Relaxed structures from a DFT study of Si on C's site next to interstitial H in C (Fd-3m)

They can include metastable forms, forms that only their symmetry keeps from distorting, and reference structures, such as a clean host or a free molecule. Many lattices were held, and may come from another functional. Learned potentials proposed many of the starting structures, and made any amorphous part.

A supercell with the defect (215 C, 1 H and 1 Si atoms, charge -1), relaxed in r2SCAN:
217
Lattice="0 0 10.6793 0 -10.6793 0 10.6793 0 0" pbc="T T T"
C 4.115 -6.785 0.271
C 0.441 -10.24 0.445
C 4.006 -10.24 0.439
C 7.573 -10.243 0.444
C 2.222 -8.464 0.443
C 5.818 -8.488 0.43
C 9.341 -8.46 0.444
C 0.432 -6.679 0.444
C 7.57 -6.676 0.439
C 5.795 -4.892 0.443
C 9.342 -4.894 0.444
C 2.145 -4.815 0.364
C 0.429 -3.099 0.449
C 4.009 -3.102 0.444
C 7.57 -3.111 0.445
C 2.224 -1.333 0.444
C 5.79 -1.331 0.444
C 9.343 -1.333 0.445
C 3.111 -9.356 1.332
C 6.688 -9.358 1.327
C 10.217 -9.362 1.338
C 4.925 -7.595 1.299
C 8.454 -7.567 1.333
C 6.686 -5.781 1.332
C 10.228 -5.785 1.335
C 1.313 -3.983 1.327
C 8.456 -4.001 1.336
C 3.115 -2.218 1.335
C 6.693 -2.207 1.338
C 10.226 -2.217 1.334
C 1.332 -0.447 1.336
C 4.897 -0.444 1.333
C 8.457 -0.447 1.335
C 1.279 -7.602 1.352
Si 3.17 -5.839 1.39
C 4.932 -3.949 1.351
C 2.219 -10.24 2.226
C 5.788 -10.236 2.223
C 9.337 -10.243 2.224
C 0.41 -8.488 2.224
C 3.998 -8.478 2.218
C 7.567 -8.458 2.223
C 5.808 -6.667 2.218
C 9.339 -6.677 2.227
H 3.972 -6.641 2.197
C 0.432 -4.895 2.229
C 7.57 -4.889 2.226
C 2.225 -3.102 2.229
C 5.818 -3.08 2.224
C 9.343 -3.111 2.226
C 0.441 -1.334 2.226
C 4.007 -1.33 2.227
C 7.574 -1.327 2.224
C 2.051 -6.786 2.334
C 4.116 -4.72 2.334
C 1.323 -9.36 3.123
C 4.891 -9.349 3.111
C 8.451 -9.347 3.115
C 3.078 -7.596 3.146
C 6.679 -7.561 3.111
C 10.218 -7.573 3.123
C 8.454 -5.783 3.117
C 4.926 -5.748 3.145
C 6.69 -3.992 3.123
C 10.23 -4.003 3.117
C 1.333 -2.22 3.117
C 4.903 -2.209 3.122
C 8.458 -2.22 3.117
C 3.113 -0.444 3.117
C 6.678 -0.442 3.115
C 10.23 -0.448 3.117
C 1.28 -5.802 3.152
C 3.132 -3.95 3.152
C 0.438 -10.242 4.008
C 4.003 -10.237 4.008
C 7.563 -10.233 4.004
C 2.209 -8.49 4.039
C 5.78 -8.45 4
C 9.336 -8.459 4.008
C 0.411 -6.675 4.038
C 3.999 -6.668 4.028
C 7.567 -6.673 4.008
C 2.223 -4.893 4.014
C 5.82 -4.879 4.039
C 9.341 -4.894 4.01
C 0.445 -3.115 4.005
C 4.005 -3.081 4.038
C 7.572 -3.108 4.008
C 2.224 -1.331 4.01
C 5.789 -1.327 4.008
C 9.345 -1.335 4.006
C 3.107 -9.359 4.909
C 6.672 -9.342 4.892
C 10.23 -9.347 4.897
C 1.323 -7.573 4.909
C 4.891 -7.561 4.9
C 8.451 -7.565 4.898
C 3.112 -5.782 4.905
C 6.689 -5.777 4.909
C 10.217 -5.788 4.912
C 1.334 -4.004 4.898
C 4.903 -3.993 4.909
C 8.457 -4.002 4.899
C 3.118 -2.208 4.912
C 6.677 -2.22 4.897
C 10.234 -2.225 4.896
C 1.332 -0.447 4.899
C 4.895 -0.442 4.898
C 8.454 -0.444 4.895
C 2.224 -10.243 5.793
C 5.785 -10.233 5.783
C 9.343 -10.236 5.785
C 0.438 -8.458 5.792
C 4.003 -8.458 5.786
C 7.563 -8.455 5.783
C 2.22 -6.676 5.789
C 5.789 -6.673 5.786
C 9.337 -6.675 5.793
C 0.441 -4.895 5.789
C 4.006 -4.889 5.789
C 7.573 -4.894 5.793
C 2.225 -3.111 5.789
C 5.788 -3.108 5.792
C 9.346 -3.114 5.786
C 0.444 -1.337 5.786
C 4.005 -1.327 5.793
C 7.566 -1.333 5.785
C 1.332 -9.349 6.677
C 4.895 -9.347 6.671
C 8.454 -9.345 6.674
C 3.113 -7.567 6.674
C 6.678 -7.565 6.671
C 10.23 -7.567 6.678
C 1.332 -5.786 6.676
C 4.897 -5.783 6.674
C 8.457 -5.784 6.677
C 3.116 -4.002 6.676
C 6.679 -4.002 6.677
C 10.234 -4.004 6.676
C 1.334 -2.224 6.676
C 4.897 -2.22 6.678
C 8.455 -2.224 6.675
C 3.115 -0.448 6.677
C 6.675 -0.444 6.674
C 10.233 -0.446 6.675
C 0.444 -10.236 7.566
C 4.005 -10.243 7.556
C 7.566 -10.236 7.563
C 2.224 -8.46 7.56
C 5.788 -8.458 7.556
C 9.345 -8.456 7.564
C 0.441 -6.677 7.563
C 4.007 -6.677 7.559
C 7.573 -6.675 7.556
C 2.224 -4.894 7.562
C 5.79 -4.894 7.56
C 9.343 -4.896 7.562
C 0.444 -3.114 7.564
C 4.007 -3.111 7.563
C 7.566 -3.114 7.566
C 2.226 -1.333 7.562
C 5.787 -1.335 7.564
C 9.345 -1.336 7.565
C 3.118 -9.362 8.437
C 6.677 -9.347 8.45
C 1.333 -7.567 8.45
C 4.902 -7.572 8.438
C 8.458 -7.567 8.45
C 3.115 -5.785 8.448
C 6.692 -5.787 8.437
C 10.226 -5.784 8.446
C 1.333 -4.003 8.45
C 4.897 -4.003 8.45
C 3.114 -2.217 8.446
C 4.897 -0.448 8.45
C 10.234 -9.346 8.454
C 8.456 -4.004 8.454
C 6.676 -2.225 8.454
C 10.235 -2.225 8.455
C 1.334 -0.447 8.454
C 8.455 -0.446 8.454
C 2.225 -10.239 9.34
C 5.788 -10.242 9.337
C 9.346 -10.236 9.343
C 0.445 -8.456 9.344
C 4.004 -8.488 9.31
C 7.572 -8.458 9.337
C 2.225 -6.679 9.331
C 5.818 -6.674 9.31
C 9.343 -6.677 9.34
C 0.429 -4.899 9.328
C 4.009 -4.895 9.331
C 7.57 -4.895 9.34
C 2.23 -3.099 9.328
C 5.786 -3.114 9.344
C 9.344 -3.114 9.343
C 0.444 -1.335 9.343
C 4.007 -1.333 9.34
C 7.566 -1.336 9.343
C 4.902 -9.359 10.222
C 1.334 -9.349 10.233
C 8.456 -9.348 10.231
C 3.131 -7.601 10.179
C 6.689 -7.572 10.222
C 10.23 -7.566 10.232
C 1.313 -5.776 10.212
C 4.932 -5.801 10.179
C 8.456 -5.785 10.231
C 3.106 -3.983 10.212
C 6.679 -4.003 10.233
C 10.23 -4.003 10.233
C 1.333 -2.22 10.233
C 4.897 -2.22 10.232
C 8.456 -2.224 10.233
C 3.116 -0.447 10.231
C 6.679 -0.447 10.231
C 10.234 -0.447 10.233
